Relaxed crystal structures

BaPb3 (R-3m), relaxed in r2SCAN+rVV10:
{"group": "R-3m", "cell": {"a": 7.35, "c": 25.604}, "sites": [["Ba", "3a", 0, 0, 0], ["Ba", "6c", 0, 0, 0.2162], ["Pb", "9e", 0.5, 0, 0], ["Pb", "18h", 0.4777, 0.5223, 0.2236]]}

BaCdPb (P63/mmc), relaxed in r2SCAN+rVV10:
{"group": "P6_3/mmc", "cell": {"a": 5.041, "c": 9.46}, "sites": [["Ba", "2a", 0, 0, 0], ["Cd", "2d", "1/3", "2/3", 0.75], ["Pb", "2c", "1/3", "2/3", 0.25]]}

BaPbBi2 (P4/mmm), relaxed in r2SCAN+rVV10:
{"group": "P4/mmm", "cell": {"a": 5.187, "c": 4.955}, "sites": [["Ba", "1a", 0, 0, 0], ["Pb", "1c", 0.5, 0.5, 0], ["Bi", "2e", 0, 0.5, 0.5]]}

BaPb5 (P6/mmm), relaxed in r2SCAN+rVV10:
{"group": "P6/mmm", "cell": {"a": 5.59, "c": 7.202}, "sites": [["Ba", "1a", 0, 0, 0], ["Pb", "1b", 0, 0, 0.5], ["Pb", "4h", "1/3", "2/3", 0.28]]}

BaTl2Pb (P4/mmm), no spin, relaxed in r2SCAN+rVV10:
{"group": "P4/mmm", "cell": {"a": 5.019, "c": 5.104}, "sites": [["Ba", "1a", 0, 0, 0], ["Pb", "1c", 0.5, 0.5, 0], ["Tl", "2e", 0, 0.5, 0.5]]}

KBaPb6 (Fm-3m), relaxed in r2SCAN+rVV10:
{"group": "Fm-3m", "cell": {"a": 10.058}, "sites": [["Ba", "4a", 0, 0, 0], ["K", "4b", 0.5, 0.5, 0.5], ["Pb", "24d", 0, 0.25, 0.25]]}

NaBaPb6 (P4/mmm), relaxed in r2SCAN+rVV10:
{"group": "P4/mmm", "cell": {"a": 4.998, "c": 9.825}, "sites": [["Ba", "1a", 0, 0, 0], ["Na", "1b", 0, 0, 0.5], ["Pb", "1c", 0.5, 0.5, 0], ["Pb", "1d", 0.5, 0.5, 0.5], ["Pb", "4i", 0, 0.5, 0.2666]]}

BaPb3 (P63/mmc), relaxed in r2SCAN+rVV10:
{"group": "P6_3/mmc", "cell": {"a": 7.415, "c": 5.629}, "sites": [["Ba", "2c", "1/3", "2/3", 0.25], ["Pb", "6h", 0.8535, 0.707, 0.25]]}

Ba2TlPb5 (Amm2), no spin, relaxed in r2SCAN+rVV10:
{"group": "Amm2", "cell": {"a": 5.576, "b": 7.379, "c": 12.916}, "sites": [["Ba", "2a", 0, 0, 0.3333], ["Ba", "2b", 0.5, 0, 0.6701], ["Tl", "2a", 0, 0, 0.8467], ["Pb", "4d", 0, 0.2199, 0.0729], ["Pb", "2b", 0.5, 0, 0.145], ["Pb", "4e", 0.5, 0.2196, 0.9282]]}

KBaPb6 (P-6m2), no spin, relaxed in r2SCAN+rVV10:
{"group": "P-6m2", "cell": {"a": 7.367, "c": 5.662}, "sites": [["Ba", "1c", "1/3", "2/3", 0], ["K", "1f", "2/3", "1/3", 0.5], ["Pb", "3j", 0.8519, 0.1481, 0], ["Pb", "3k", 0.1448, 0.8552, 0.5]]}

KBaPb6 (P-6m2), relaxed in r2SCAN+rVV10:
{"group": "P-6m2", "cell": {"a": 7.367, "c": 5.662}, "sites": [["Ba", "1c", "1/3", "2/3", 0], ["K", "1f", "2/3", "1/3", 0.5], ["Pb", "3j", 0.8519, 0.1481, 0], ["Pb", "3k", 0.1448, 0.8552, 0.5]]}
